Relaxed structures from a DFT study of the etch step *WOF3 + *F → WOF4(g) (the W is an adatom, and takes F from the terrace) on W(110) with 3.5 F per nm² on its terrace

They can include metastable forms and reference structures, such as a clean host or a free molecule. Learned potentials proposed many of the starting structures, and made any amorphous part.

A slab (F7OW65), relaxed in r2SCAN+rVV10 with the first 32 atoms held:
73
Lattice="10.9511 0 0 -3.6504 10.3248 0 0 0 22.5" pbc="T T F"
W 0.913 1.291 6
W 3.65 1.291 6
W 6.388 1.291 6
W 9.126 1.291 6
W 0 3.872 6
W 2.738 3.872 6
W 5.475 3.872 6
W 8.213 3.872 6
W -0.913 6.453 6
W 1.825 6.453 6
W 4.563 6.453 6
W 7.301 6.453 6
W -1.825 9.034 6
W 0.913 9.034 6
W 3.65 9.034 6
W 6.388 9.034 6
W 0 0 8.235
W 2.738 0 8.235
W 5.476 0 8.235
W 8.213 0 8.235
W -0.913 2.581 8.235
W 1.825 2.581 8.235
W 4.563 2.581 8.235
W 7.301 2.581 8.235
W -1.825 5.162 8.235
W 0.913 5.162 8.235
W 3.65 5.162 8.235
W 6.388 5.162 8.235
W -2.738 7.744 8.235
W 0 7.744 8.235
W 2.738 7.744 8.235
W 5.475 7.744 8.235
W 3.669 9.069 10.427
W 0.92 1.275 10.494
W 3.646 1.285 10.486
W 6.378 1.297 10.483
W 9.116 1.307 10.486
W -0.002 3.851 10.459
W 2.724 3.881 10.494
W 5.456 3.883 10.491
W 8.202 3.871 10.49
W -0.901 6.447 10.494
W 1.826 6.438 10.481
W 7.306 6.448 10.453
W 4.563 6.461 10.468
W -1.801 9.02 10.51
W 0.908 9.04 10.476
W 6.407 9.032 10.463
W 5.45 0.044 12.635
W 10.851 0.006 12.623
W 4.594 2.649 12.595
W 6.377 5.179 12.623
W 9.089 5.225 12.596
W -2.717 7.705 12.65
W 5.472 7.727 12.59
W 2.738 7.756 12.583
W 4.61 10.24 12.595
W 2.857 0.018 12.742
W -0.868 2.51 12.651
W 1.759 2.581 12.661
W 7.294 2.666 12.738
W 0.866 5.091 12.662
W 0.06 7.763 12.757
W 3.698 5.19 12.912
F 7.024 0.74 14.085
F -2.531 9.418 14.088
F 2.438 1.404 14.28
F 8.753 2.851 14.264
F 0.813 5.175 14.754
W 2.094 6.731 14.794
O 3.388 5.406 14.859
F 0.236 7.602 14.934
F 2.775 8.046 15.907

A slab (F7OW65), relaxed in r2SCAN+rVV10 with the first 32 atoms held:
73
Lattice="10.9511 0 0 -3.6504 10.3248 0 0 0 22.5" pbc="T T F"
W 0.913 1.291 6
W 3.65 1.291 6
W 6.388 1.291 6
W 9.126 1.291 6
W 0 3.872 6
W 2.738 3.872 6
W 5.475 3.872 6
W 8.213 3.872 6
W -0.913 6.453 6
W 1.825 6.453 6
W 4.563 6.453 6
W 7.301 6.453 6
W -1.825 9.034 6
W 0.913 9.034 6
W 3.65 9.034 6
W 6.388 9.034 6
W 0 0 8.235
W 2.738 0 8.235
W 5.476 0 8.235
W 8.213 0 8.235
W -0.913 2.581 8.235
W 1.825 2.581 8.235
W 4.563 2.581 8.235
W 7.301 2.581 8.235
W -1.825 5.162 8.235
W 0.913 5.162 8.235
W 3.65 5.162 8.235
W 6.388 5.162 8.235
W -2.738 7.744 8.235
W 0 7.744 8.235
W 2.738 7.744 8.235
W 5.475 7.744 8.235
W -0.012 3.858 10.433
W 3.674 9.069 10.438
W 0.926 1.275 10.498
W 3.666 1.276 10.495
W 6.387 1.29 10.482
W 9.135 1.293 10.46
W 2.73 3.875 10.487
W 5.453 3.88 10.478
W 8.207 3.872 10.458
W 1.819 6.434 10.468
W -0.899 6.454 10.478
W 4.556 6.463 10.469
W 7.305 6.465 10.481
W -1.801 9.016 10.532
W 0.913 9.036 10.484
W 6.4 9.039 10.508
W 1.794 2.632 12.595
W 7.294 2.615 12.6
W 10.042 2.568 12.593
W 6.357 5.121 12.596
W 9.094 5.146 12.596
W 2.749 7.718 12.557
W 5.507 0.007 12.688
W 10.907 0.1 12.654
W 4.604 2.575 12.654
W 0.86 5.088 12.652
W 8.208 7.604 12.696
W 5.463 7.755 12.667
W -0.817 10.253 12.719
W 4.607 10.31 12.667
W 3.699 5.166 12.829
W -0.018 7.761 12.779
F 3.005 1.829 14.114
F -2.35 10.017 14.2
F 6.911 0.087 14.292
F 6.884 7.834 14.291
F 0.853 5.161 14.729
O 3.413 5.376 14.812
W 2.15 6.712 14.782
F 0.273 7.548 14.925
F 2.824 8.012 15.911

A slab (F7OW65), relaxed in r2SCAN+rVV10 with the first 32 atoms held:
73
Lattice="10.9511 0 0 -3.6504 10.3248 0 0 0 22.5" pbc="T T F"
W 0.913 1.291 6
W 3.65 1.291 6
W 6.388 1.291 6
W 9.126 1.291 6
W 0 3.872 6
W 2.738 3.872 6
W 5.475 3.872 6
W 8.213 3.872 6
W -0.913 6.453 6
W 1.825 6.453 6
W 4.563 6.453 6
W 7.301 6.453 6
W -1.825 9.034 6
W 0.913 9.034 6
W 3.65 9.034 6
W 6.388 9.034 6
W 0 0 8.235
W 2.738 0 8.235
W 5.476 0 8.235
W 8.213 0 8.235
W -0.913 2.581 8.235
W 1.825 2.581 8.235
W 4.563 2.581 8.235
W 7.301 2.581 8.235
W -1.825 5.162 8.235
W 0.913 5.162 8.235
W 3.65 5.162 8.235
W 6.388 5.162 8.235
W -2.738 7.744 8.235
W 0 7.744 8.235
W 2.738 7.744 8.235
W 5.475 7.744 8.235
W 3.676 9.067 10.418
W 0.904 1.286 10.473
W 3.652 1.29 10.469
W 6.38 1.303 10.494
W 9.127 1.303 10.503
W -0.016 3.854 10.462
W 2.721 3.87 10.471
W 5.458 3.882 10.498
W 8.191 3.872 10.496
W -0.908 6.446 10.477
W 1.82 6.436 10.469
W 4.559 6.453 10.496
W 7.29 6.456 10.485
W -1.808 9.022 10.498
W 0.916 9.033 10.469
W 6.409 9.031 10.475
W 5.463 0.032 12.639
W 2.83 0.05 12.604
W 1.815 2.565 12.606
W 4.534 2.619 12.631
W 9.075 5.243 12.593
W 2.73 7.759 12.567
W 5.386 7.754 12.635
W 4.616 10.229 12.594
W 10.897 0.021 12.684
W -0.865 2.516 12.664
W 7.268 2.679 12.75
W 0.837 5.123 12.652
W 6.387 5.143 12.691
W -2.63 7.762 12.658
W 0.012 7.778 12.769
W 3.59 5.1 12.872
F 7.052 0.786 14.078
F 5.976 6.575 14.243
F 8.763 2.866 14.262
F -3.166 8.996 14.26
F 0.801 5.188 14.748
O 3.377 5.374 14.817
W 2.106 6.729 14.771
F 0.272 7.614 14.948
F 2.839 8.023 15.873

A slab (F3W64), relaxed in r2SCAN+rVV10 with the first 32 atoms held:
67
Lattice="10.9511 0 0 -3.6504 10.3248 0 0 0 22.5" pbc="T T F"
W 0.913 1.291 6
W 3.65 1.291 6
W 6.388 1.291 6
W 9.126 1.291 6
W 0 3.872 6
W 2.738 3.872 6
W 5.475 3.872 6
W 8.213 3.872 6
W -0.913 6.453 6
W 1.825 6.453 6
W 4.563 6.453 6
W 7.301 6.453 6
W -1.825 9.034 6
W 0.913 9.034 6
W 3.65 9.034 6
W 6.388 9.034 6
W 0 0 8.235
W 2.738 0 8.235
W 5.476 0 8.235
W 8.213 0 8.235
W -0.913 2.581 8.235
W 1.825 2.581 8.235
W 4.563 2.581 8.235
W 7.301 2.581 8.235
W -1.825 5.162 8.235
W 0.913 5.162 8.235
W 3.65 5.162 8.235
W 6.388 5.162 8.235
W -2.738 7.744 8.235
W 0 7.744 8.235
W 2.738 7.744 8.235
W 5.475 7.744 8.235
W 0.914 1.279 10.474
W 3.653 1.287 10.475
W 6.382 1.296 10.498
W 9.117 1.297 10.488
W -0.009 3.867 10.482
W 2.733 3.868 10.471
W 5.471 3.875 10.474
W 8.206 3.876 10.497
W -0.918 6.453 10.482
W 1.822 6.455 10.479
W 4.565 6.459 10.471
W 7.305 6.452 10.475
W -1.821 9.031 10.493
W 0.911 9.039 10.482
W 3.651 9.045 10.482
W 6.399 9.037 10.474
W -0.839 2.538 12.642
W 1.803 2.61 12.626
W 4.527 2.617 12.63
W 0.919 5.172 12.632
W 3.653 5.161 12.641
W 6.343 5.184 12.63
W 0.048 7.71 12.641
W 2.73 7.735 12.632
W 5.442 7.755 12.626
W 4.629 10.27 12.642
W 2.797 0 12.66
W 5.42 0.004 12.666
W 10.884 0.047 12.651
W 7.218 2.64 12.689
W 9.104 5.213 12.665
W -2.719 7.688 12.66
F 7.097 0.867 14.124
F 8.849 3.344 14.125
F -2.475 9.492 14.107

A slab (F7OW65), relaxed in r2SCAN+rVV10 with the first 32 atoms held:
73
Lattice="10.9511 0 0 -3.6504 10.3248 0 0 0 22.5" pbc="T T F"
W 0.913 1.291 6
W 3.65 1.291 6
W 6.388 1.291 6
W 9.126 1.291 6
W 0 3.872 6
W 2.738 3.872 6
W 5.475 3.872 6
W 8.213 3.872 6
W -0.913 6.453 6
W 1.825 6.453 6
W 4.563 6.453 6
W 7.301 6.453 6
W -1.825 9.034 6
W 0.913 9.034 6
W 3.65 9.034 6
W 6.388 9.034 6
W 0 0 8.235
W 2.738 0 8.235
W 5.476 0 8.235
W 8.213 0 8.235
W -0.913 2.581 8.235
W 1.825 2.581 8.235
W 4.563 2.581 8.235
W 7.301 2.581 8.235
W -1.825 5.162 8.235
W 0.913 5.162 8.235
W 3.65 5.162 8.235
W 6.388 5.162 8.235
W -2.738 7.744 8.235
W 0 7.744 8.235
W 2.738 7.744 8.235
W 5.475 7.744 8.235
W 7.317 6.462 10.442
W 0.897 1.259 10.451
W 3.627 1.296 10.471
W 6.369 1.303 10.488
W 9.096 1.292 10.491
W 0.004 3.854 10.472
W 2.728 3.877 10.478
W 5.464 3.882 10.503
W 8.192 3.879 10.473
W -0.885 6.438 10.484
W 1.841 6.457 10.485
W 4.593 6.473 10.46
W -1.827 9.028 10.463
W 0.909 9.033 10.468
W 6.376 9.046 10.51
W 3.641 9.05 10.495
W 5.443 0.038 12.619
W 9.992 2.647 12.576
W -1.786 5.197 12.596
W 5.546 7.664 12.594
W 8.201 7.747 12.618
W 0.021 7.759 12.632
W 2.694 7.808 12.633
W -0.928 10.273 12.608
W 8.172 0.114 12.745
W 1.755 2.511 12.667
W 7.314 2.574 12.68
W 3.683 5.224 12.652
W 6.418 5.197 12.671
W -3.63 10.29 12.654
W 4.457 2.551 12.756
W 0.924 5.163 12.811
F 4.28 8.467 14.073
F 9.633 0.173 14.273
F 6.738 3.879 14.26
F 4.375 2.686 14.8
W 2.627 3.969 14.767
O 1.16 5.026 14.821
F 3.95 5.456 14.813
F 1.633 2.259 14.855
F 2.916 3.817 16.64

A slab (F7OW65), relaxed in r2SCAN+rVV10 with the first 32 atoms held:
73
Lattice="10.9511 0 0 -3.6504 10.3248 0 0 0 22.5" pbc="T T F"
W 0.913 1.291 6
W 3.65 1.291 6
W 6.388 1.291 6
W 9.126 1.291 6
W 0 3.872 6
W 2.738 3.872 6
W 5.475 3.872 6
W 8.213 3.872 6
W -0.913 6.453 6
W 1.825 6.453 6
W 4.563 6.453 6
W 7.301 6.453 6
W -1.825 9.034 6
W 0.913 9.034 6
W 3.65 9.034 6
W 6.388 9.034 6
W 0 0 8.235
W 2.738 0 8.235
W 5.476 0 8.235
W 8.213 0 8.235
W -0.913 2.581 8.235
W 1.825 2.581 8.235
W 4.563 2.581 8.235
W 7.301 2.581 8.235
W -1.825 5.162 8.235
W 0.913 5.162 8.235
W 3.65 5.162 8.235
W 6.388 5.162 8.235
W -2.738 7.744 8.235
W 0 7.744 8.235
W 2.738 7.744 8.235
W 5.475 7.744 8.235
W -0.025 3.85 10.435
W 3.658 9.065 10.447
W 0.916 1.278 10.454
W 3.656 1.292 10.48
W 6.38 1.308 10.497
W 9.123 1.287 10.465
W 2.721 3.879 10.469
W 5.444 3.892 10.52
W 8.195 3.871 10.485
W -0.901 6.442 10.5
W 1.832 6.447 10.476
W 4.559 6.472 10.472
W 7.304 6.455 10.492
W -1.805 9.017 10.491
W 0.942 9.025 10.478
W 6.407 9.029 10.47
W 8.23 0.045 12.593
W 1.807 2.52 12.591
W 10.016 2.584 12.583
W -1.795 5.17 12.635
W 5.523 7.732 12.607
W -0.95 10.281 12.599
W 7.304 10.303 12.627
W 5.495 0.053 12.669
W 4.442 2.531 12.684
W 7.387 2.606 12.66
W 0.86 5.078 12.667
W 6.302 5.163 12.668
W 8.195 7.746 12.693
W 0.079 7.76 12.741
W 2.801 7.835 12.664
W 3.63 5.149 12.8
F 6.692 3.819 14.247
F 5.08 1.387 14.306
F 8.589 6.34 14.267
F 0.601 4.927 14.832
O 3.407 5.301 14.819
W 1.955 6.375 14.764
F 0.162 7.616 14.784
F 2.905 8.112 14.842
F 1.695 6.564 16.638

A slab (F7OW65), relaxed in r2SCAN+rVV10 with the first 32 atoms held:
73
Lattice="10.9511 0 0 -3.6504 10.3248 0 0 0 22.5" pbc="T T F"
W 0.913 1.291 6
W 3.65 1.291 6
W 6.388 1.291 6
W 9.126 1.291 6
W 0 3.872 6
W 2.738 3.872 6
W 5.475 3.872 6
W 8.213 3.872 6
W -0.913 6.453 6
W 1.825 6.453 6
W 4.563 6.453 6
W 7.301 6.453 6
W -1.825 9.034 6
W 0.913 9.034 6
W 3.65 9.034 6
W 6.388 9.034 6
W 0 0 8.235
W 2.738 0 8.235
W 5.476 0 8.235
W 8.213 0 8.235
W -0.913 2.581 8.235
W 1.825 2.581 8.235
W 4.563 2.581 8.235
W 7.301 2.581 8.235
W -1.825 5.162 8.235
W 0.913 5.162 8.235
W 3.65 5.162 8.235
W 6.388 5.162 8.235
W -2.738 7.744 8.235
W 0 7.744 8.235
W 2.738 7.744 8.235
W 5.475 7.744 8.235
W 7.316 6.461 10.446
W 0.895 1.263 10.465
W 3.626 1.294 10.474
W 6.372 1.298 10.486
W 9.096 1.293 10.493
W 0.008 3.856 10.474
W 2.731 3.873 10.464
W 5.463 3.88 10.499
W 8.195 3.874 10.473
W -0.889 6.441 10.477
W 1.839 6.449 10.485
W 4.586 6.473 10.464
W -1.827 9.029 10.464
W 0.913 9.029 10.471
W 3.642 9.047 10.499
W 6.379 9.043 10.509
W 5.446 0.025 12.62
W 9.991 2.65 12.582
W -1.773 5.196 12.589
W 0.022 7.745 12.624
W 5.547 7.671 12.6
W 8.209 7.746 12.619
W 2.702 7.801 12.648
W -0.931 10.275 12.616
W 8.171 0.123 12.745
W 1.765 2.52 12.684
W 4.441 2.548 12.736
W 7.307 2.58 12.684
W 0.934 5.15 12.744
W 3.687 5.211 12.658
W 6.401 5.196 12.665
W -3.627 10.28 12.653
F 4.286 8.463 14.08
F 9.641 0.197 14.27
F 6.761 3.89 14.266
O 3.669 5.417 14.705
F 1.3 2.417 14.792
W 2.813 3.822 14.791
F 4.427 2.659 14.914
F 1.118 4.981 14.86
F 2.725 3.521 16.659
